Relaxed structures: I4/mmm NbPd3(001) on Fm-3m TiC(100)

5 cells of NbPd3(001) on 8 of TiC(100), with [2-10] along [001]; the film is strained by −0.7% and −0.7% in the plane and +0.8% along its normal. The learned potential PET-MAD placed the film on the substrate, for up to three pairs of terminations. DFT then relaxed up to 6 Å on each side of the interface, with the rest of the substrate held and the rest of the film rigid, and the same atoms of each slab alone.

The interface (48 C, 15 Nb, 45 Pd and 48 Ti atoms), relaxed in r2SCAN+rVV10:
156
Lattice="6.1178 6.1178 0 -6.1178 6.1178 0 0 0 38.4" pbc="T T F"
C -0.001 0 7.694
C -3.06 3.059 7.694
C -0.001 3.059 7.694
C 3.058 3.059 7.694
C -3.06 6.118 7.694
C -0.001 6.118 7.694
C 3.058 6.118 7.694
C -0.001 9.177 7.694
Ti -1.531 1.53 7.795
Ti 1.528 1.53 7.795
Ti -4.59 4.589 7.795
Ti -1.531 4.589 7.795
Ti 1.528 4.589 7.795
Ti 4.587 4.589 7.795
Ti -1.531 7.648 7.795
Ti 1.528 7.648 7.795
Ti -0.001 0.002 9.884
C 1.528 1.529 9.867
Ti -3.06 3.061 9.884
Ti -0.001 3.061 9.884
Ti 3.058 3.061 9.884
C -1.531 4.588 9.867
C 1.528 4.588 9.867
C 4.587 4.588 9.867
Ti -3.06 6.12 9.884
Ti -0.001 6.12 9.884
Ti 3.058 6.12 9.884
C -1.531 7.647 9.867
C 1.528 7.647 9.867
C 4.587 7.647 9.867
Ti -0.001 9.178 9.884
C 1.528 10.706 9.867
C 0 -0.001 12.02
Ti -1.53 1.532 12.028
Ti 1.528 1.532 12.028
C -3.059 3.058 12.02
C 0 3.058 12.02
C 3.059 3.058 12.02
Ti -4.589 4.591 12.028
Ti -1.53 4.591 12.028
Ti 1.528 4.591 12.028
Ti 4.587 4.591 12.028
C -3.059 6.117 12.02
C 0 6.117 12.02
C 3.058 6.117 12.02
Ti -1.53 7.65 12.028
Ti 1.528 7.649 12.028
C 0 9.176 12.02
Ti -0.002 0.008 14.169
C -1.528 1.535 14.192
C 1.531 1.532 14.196
Ti -3.057 3.058 14.168
Ti 0.006 3.058 14.171
Ti 3.055 3.056 14.172
C -4.59 4.593 14.203
C -1.528 4.59 14.201
C 1.536 4.588 14.19
C 4.589 4.59 14.203
Ti -3.06 6.124 14.166
Ti 0.003 6.117 14.172
Ti 3.061 6.119 14.171
C -1.531 7.646 14.195
C 1.529 7.647 14.186
Ti -0.006 9.172 14.168
Ti -1.523 1.547 16.314
C -3.076 3.085 16.34
Ti -1.526 4.593 16.291
Ti 1.545 4.585 16.311
C 0.011 6.099 16.341
C 3.081 6.13 16.337
Ti -4.59 7.644 16.312
Ti -1.529 7.634 16.31
Ti 1.526 7.651 16.299
Ti -1.521 10.707 16.299
Ti 1.515 10.707 16.279
C 0.002 3.064 16.36
C -3.066 6.111 16.361
C -3.052 9.171 16.362
C -0.014 9.173 16.355
C 0.002 12.232 16.376
Ti -0.01 0.012 18.433
Ti 0.009 3.061 18.41
Ti -3.054 6.139 18.402
Ti 0.064 6.08 18.392
Ti 3.097 6.18 18.372
Ti -0.056 9.095 18.415
Ti -3.061 9.168 18.411
Ti 3.003 9.205 18.378
C 1.533 7.646 18.464
C -1.563 1.606 18.594
C 1.613 4.617 18.594
C -1.517 7.579 18.637
C 1.521 1.529 18.657
C -1.508 4.601 18.69
C -1.512 10.707 18.687
C 1.497 10.699 18.826
Pd 1.472 7.617 20.517
Pd -3.113 4.767 20.607
Nb -1.933 2.215 20.731
Pd -0.307 4.213 20.745
Nb 2.159 4.89 20.704
Pd 4.716 5.838 20.694
Nb 1.422 1.536 20.767
Nb -1.24 6.732 20.771
Pd -2.055 9.185 20.812
Nb 0.51 10.238 20.834
Pd 1.982 3.335 22.848
Pd -5.269 5.788 22.823
Pd 0.754 5.795 22.795
Pd 3.236 6.936 22.797
Pd -2.872 7.053 22.821
Pd -0.368 8.247 22.797
Pd 2.075 9.395 22.792
Pd -0.417 2.074 22.857
Pd 4.49 4.541 23.022
Pd -1.7 4.58 22.971
Pd -2.268 2.672 24.838
Nb 0.171 3.951 24.841
Nb -3.47 5.171 24.847
Pd 2.588 5.175 24.845
Pd -1.02 6.433 24.838
Nb 1.422 7.605 24.831
Pd 0.252 10.039 24.84
Pd 1.418 1.488 24.86
Nb 5.087 6.377 24.851
Nb -2.253 8.84 24.856
Pd -0.42 2.104 26.845
Pd 2.027 3.327 26.845
Pd -1.644 4.55 26.845
Pd 4.474 4.551 26.845
Pd -5.314 5.774 26.845
Pd 0.804 5.775 26.845
Pd -2.867 6.998 26.845
Pd 3.251 6.998 26.845
Pd -0.42 8.221 26.845
Pd 2.027 9.445 26.845
Nb 1.415 1.494 28.88
Nb -2.255 2.717 28.88
Pd 0.189 3.942 28.866
Pd -3.482 5.166 28.866
Nb 2.639 5.164 28.88
Nb -1.032 6.388 28.88
Pd 5.083 6.389 28.866
Pd 1.413 7.613 28.866
Pd -2.258 8.836 28.866
Nb 0.192 10.059 28.88
Pd -0.42 2.106 30.749
Pd 2.027 3.33 30.748
Pd -1.644 4.553 30.748
Pd 4.474 4.553 30.749
Pd -5.314 5.777 30.748
Pd 0.803 5.777 30.749
Pd -2.867 7 30.749
Pd 3.25 7 30.748
Pd -0.42 8.224 30.748
Pd 2.027 9.447 30.749

The strained slab of I4/mmm NbPd3(001) alone (15 Nb and 45 Pd atoms), relaxed in r2SCAN+rVV10:
60
Lattice="6.1178 6.1178 0 -6.1178 6.1178 0 0 0 23.04" pbc="T T F"
Nb 1.461 1.507 6.609
Nb -2.21 2.731 6.609
Pd 0.235 3.955 6.551
Pd -3.435 5.178 6.551
Nb 2.684 5.178 6.609
Nb -0.986 6.402 6.609
Pd 5.13 6.402 6.551
Pd 1.459 7.625 6.551
Pd -2.212 8.849 6.551
Nb 0.237 10.072 6.609
Pd -0.375 2.119 8.562
Pd 2.072 3.343 8.562
Pd -1.599 4.567 8.562
Pd 4.519 4.567 8.562
Pd -5.269 5.79 8.562
Pd 0.848 5.79 8.562
Pd -2.822 7.014 8.562
Pd 3.295 7.014 8.562
Pd -0.375 8.237 8.562
Pd 2.072 9.461 8.562
Pd 1.46 1.507 10.588
Pd -2.211 2.731 10.588
Nb 0.236 3.954 10.601
Nb -3.434 5.178 10.601
Pd 2.683 5.178 10.588
Pd -0.987 6.402 10.588
Nb 5.131 6.401 10.601
Nb 1.46 7.625 10.601
Nb -2.211 8.848 10.601
Pd 0.236 10.072 10.588
Pd -0.375 2.119 12.579
Pd 2.072 3.341 12.579
Pd -1.599 4.565 12.579
Pd 4.519 4.566 12.579
Pd -5.269 5.789 12.579
Pd 0.848 5.789 12.579
Pd -2.822 7.013 12.579
Pd 3.296 7.012 12.579
Pd -0.375 8.236 12.579
Pd 2.072 9.46 12.579
Nb 1.46 1.508 14.614
Nb -2.211 2.732 14.614
Pd 0.234 3.957 14.6
Pd -3.437 5.18 14.6
Nb 2.684 5.179 14.614
Nb -0.987 6.402 14.614
Pd 5.128 6.404 14.6
Pd 1.457 7.627 14.6
Pd -2.213 8.851 14.6
Nb 0.237 10.073 14.614
Pd -0.375 2.121 16.483
Pd 2.072 3.344 16.482
Pd -1.599 4.568 16.482
Pd 4.519 4.568 16.483
Pd -5.27 5.791 16.482
Pd 0.848 5.791 16.483
Pd -2.823 7.015 16.483
Pd 3.295 7.015 16.482
Pd -0.375 8.239 16.482
Pd 2.072 9.462 16.483

The interface (48 C, 15 Nb, 45 Pd and 48 Ti atoms), relaxed in r2SCAN+rVV10:
156
Lattice="6.1178 6.1178 0 -6.1178 6.1178 0 0 0 38.4" pbc="T T F"
C -0.001 0 7.676
C -3.06 3.059 7.676
C -0.001 3.059 7.676
C 3.058 3.059 7.676
C -3.06 6.118 7.676
C -0.001 6.118 7.676
C 3.058 6.118 7.676
C -0.001 9.177 7.676
Ti -1.531 1.53 7.776
Ti 1.528 1.53 7.776
Ti -4.59 4.589 7.776
Ti -1.531 4.589 7.776
Ti 1.528 4.589 7.776
Ti 4.587 4.589 7.776
Ti -1.531 7.648 7.776
Ti 1.528 7.648 7.776
C 1.528 1.529 9.849
C -1.531 4.588 9.849
C 1.528 4.588 9.849
C 4.587 4.588 9.849
C -1.531 7.647 9.849
C 1.528 7.647 9.849
C 4.587 7.647 9.849
C 1.528 10.706 9.849
Ti -0.001 0.002 9.866
Ti -3.06 3.061 9.866
Ti -0.001 3.061 9.866
Ti 3.058 3.061 9.866
Ti -3.06 6.12 9.866
Ti -0.001 6.12 9.866
Ti 3.058 6.12 9.866
Ti -0.001 9.178 9.866
C 0 -0.001 12.002
Ti -1.53 1.532 12.01
Ti 1.528 1.532 12.01
C -3.059 3.058 12.002
C 0 3.058 12.002
C 3.059 3.058 12.002
Ti -4.589 4.591 12.01
Ti -1.53 4.591 12.01
Ti 1.528 4.591 12.01
Ti 4.587 4.591 12.01
C -3.059 6.117 12.002
C 0 6.117 12.002
C 3.058 6.117 12.002
Ti -1.53 7.65 12.01
Ti 1.528 7.649 12.01
C 0 9.176 12.002
C -1.531 1.529 14.175
C 1.529 1.531 14.175
Ti -0.002 3.06 14.155
Ti 3.06 3.061 14.159
C -1.532 4.589 14.175
C 1.528 4.59 14.175
C 4.588 4.588 14.178
Ti -3.06 6.119 14.159
Ti -0.003 6.121 14.159
Ti 3.058 6.119 14.159
C -1.53 7.649 14.178
C 1.527 7.649 14.178
Ti -0.002 9.178 14.167
Ti 3.055 9.176 14.159
C 1.527 10.707 14.178
Ti 0 12.234 14.159
Ti -1.523 1.522 16.297
Ti 1.535 1.539 16.297
C -0.002 3.06 16.326
C 3.058 3.066 16.323
Ti -1.539 4.58 16.297
Ti 1.518 4.597 16.296
C -6.113 6.117 16.324
C -3.061 6.118 16.333
C -0.008 6.12 16.323
C 3.057 6.118 16.333
Ti -1.523 7.65 16.313
Ti 1.526 7.656 16.313
C -0.002 9.178 16.343
C 3.055 9.171 16.324
Ti -1.53 10.699 16.313
Ti 1.519 10.705 16.313
Ti -0.004 3.06 18.389
Ti 3.04 3.079 18.389
Ti -6.098 6.135 18.39
Ti -3.059 6.117 18.397
Ti -0.022 6.104 18.387
Ti 3.057 6.118 18.397
Ti 3.071 9.156 18.389
C -1.494 1.507 18.515
C 1.551 1.568 18.516
C -4.605 4.605 18.539
C -1.556 4.551 18.517
C 1.488 4.613 18.518
C 4.569 4.575 18.537
C -1.518 7.632 18.534
C 1.542 7.662 18.536
Ti -0.004 9.178 18.462
Pd -0.762 1.253 20.653
Pd 1.79 2.319 20.654
Pd -1.826 3.805 20.656
Pd 0.723 4.868 20.656
Pd -0.747 7.403 20.657
Pd 1.758 8.452 20.658
Pd -1.793 9.905 20.662
Pd 0.706 10.953 20.663
Pd -3.082 6.12 20.969
Pd 3.039 6.119 20.969
Nb -0.021 3.061 22.648
Pd -0.019 9.176 22.634
Pd 2.424 4.177 22.661
Nb -3.7 4.257 22.724
Pd -1.138 5.506 22.661
Nb 4.902 5.498 22.724
Pd -5.021 6.737 22.662
Nb 1.177 6.741 22.724
Nb -2.457 7.982 22.724
Pd 3.655 8.061 22.661
Pd -0.649 1.233 24.722
Pd 1.808 2.432 24.722
Pd -1.848 3.689 24.721
Pd 0.608 4.889 24.721
Pd -3.079 6.12 24.688
Pd 3.039 6.119 24.688
Pd -0.637 7.345 24.727
Pd 1.813 8.562 24.727
Pd -1.853 9.795 24.727
Pd 0.597 11.012 24.727
Pd -0.019 3.062 26.738
Pd -3.689 4.285 26.738
Nb 2.425 4.284 26.693
Nb -1.245 5.507 26.693
Pd 4.876 5.509 26.738
Nb -4.916 6.731 26.693
Pd 1.205 6.732 26.738
Pd -2.466 7.956 26.738
Nb 3.649 7.955 26.693
Nb -0.022 9.178 26.693
Pd -0.629 1.225 28.752
Pd 1.817 2.449 28.752
Pd -1.854 3.672 28.752
Pd 0.595 4.896 28.752
Pd -3.076 6.12 28.752
Pd 3.041 6.119 28.752
Pd -0.63 7.343 28.752
Pd 1.818 8.567 28.752
Pd -1.853 9.79 28.752
Pd 0.593 11.013 28.752
Nb -0.018 3.066 30.693
Nb -3.688 4.289 30.693
Pd 2.427 4.288 30.738
Pd -1.244 5.512 30.738
Nb 4.876 5.513 30.693
Pd -4.914 6.735 30.738
Nb 1.206 6.736 30.693
Nb -2.465 7.96 30.693
Pd 3.651 7.959 30.738
Pd -0.02 9.182 30.738

The strained slab of I4/mmm NbPd3(001) alone (15 Nb and 45 Pd atoms), relaxed in r2SCAN+rVV10:
60
Lattice="6.1178 6.1178 0 -6.1178 6.1178 0 0 0 23.04" pbc="T T F"
Pd -0.637 1.224 6.564
Pd 1.81 2.448 6.564
Pd -1.861 3.672 6.564
Pd 0.586 4.895 6.564
Pd -3.084 6.119 6.564
Pd 3.034 6.119 6.564
Pd -0.637 7.342 6.564
Pd 1.81 8.566 6.564
Pd -1.861 9.789 6.564
Pd 0.587 11.013 6.564
Nb -0.026 3.059 8.441
Nb -3.696 4.283 8.441
Pd 2.422 4.284 8.425
Pd -1.249 5.507 8.425
Nb 4.869 5.506 8.441
Pd -4.92 6.731 8.425
Nb 1.198 6.73 8.441
Nb -2.473 7.954 8.441
Pd 3.645 7.954 8.425
Pd -0.025 9.178 8.425
Pd -0.638 1.224 10.475
Pd 1.81 2.447 10.475
Pd -1.861 3.671 10.475
Pd 0.586 4.895 10.475
Pd -3.085 6.118 10.475
Pd 3.033 6.118 10.475
Pd -0.637 7.342 10.475
Pd 1.81 8.565 10.475
Pd -1.861 9.789 10.475
Pd 0.586 11.012 10.475
Nb 2.42 4.282 12.438
Nb -1.251 5.505 12.438
Nb -4.922 6.729 12.438
Nb 3.643 7.953 12.438
Nb -0.027 9.176 12.438
Pd -0.024 3.06 12.482
Pd -3.695 4.283 12.482
Pd 4.87 5.507 12.482
Pd 1.2 6.73 12.482
Pd -2.471 7.954 12.482
Pd -0.634 1.223 14.496
Pd 1.812 2.447 14.496
Pd -1.859 3.67 14.496
Pd 0.589 4.894 14.496
Pd -3.082 6.118 14.496
Pd 3.035 6.117 14.496
Pd -0.636 7.341 14.496
Pd 1.813 8.565 14.496
Pd -1.858 9.788 14.496
Pd 0.588 11.011 14.496
Nb -0.023 3.064 16.438
Nb -3.694 4.287 16.438
Nb 4.871 5.511 16.438
Nb 1.2 6.734 16.438
Nb -2.47 7.958 16.438
Pd 2.422 4.286 16.482
Pd -1.249 5.51 16.482
Pd -4.92 6.733 16.482
Pd 3.645 7.957 16.482
Pd -0.025 9.18 16.482
